Relaxed crystal structures

Al8SnO14 (Pmc21), relaxed in r2SCAN:
{"group": "Pmc2_1", "cell": {"a": 3.011, "b": 7.846, "c": 23.351}, "sites": [["Al", "2a", 0, 0.0145, 0], ["Al", "2a", 0, 0.0774, 0.1318], ["Al", "2a", 0, 0.0772, 0.7913], ["Al", "2a", 0, 0.4176, 0.6972], ["Al", "2a", 0, 0.4558, 0.8185], ["Al", "2b", 0.5, 0.239, 0.5887], ["Al", "2b", 0.5, 0.2584, 0.2408], ["Al", "2b", 0.5, 0.2234, 0.9026], ["Sn", "2a", 0, 0.4062, 0.0244], ["O", "2a", 0, 0.1333, 0.8654], ["O", "2a", 0, 0.1899, 0.1938], ["O", "2a", 0, 0.1718, 0.5391], ["O", "2a", 0, 0.1795, 0.0598], ["O", "2a", 0, 0.2911, 0.7616], ["O", "2a", 0, 0.3166, 0.6306], ["O", "2a", 0, 0.3449, 0.2853], ["O", "2a", 0, 0.3342, 0.9465], ["O", "2b", 0.5, 0.0315, 0.2755], ["O", "2b", 0.5, 0.0328, 0.6253], ["O", "2b", 0.5, 0.0556, 0.9636], ["O", "2b", 0.5, 0.4182, 0.8558], ["O", "2b", 0.5, 0.4697, 0.1998], ["O", "2b", 0.5, 0.5411, 0.0481]]}
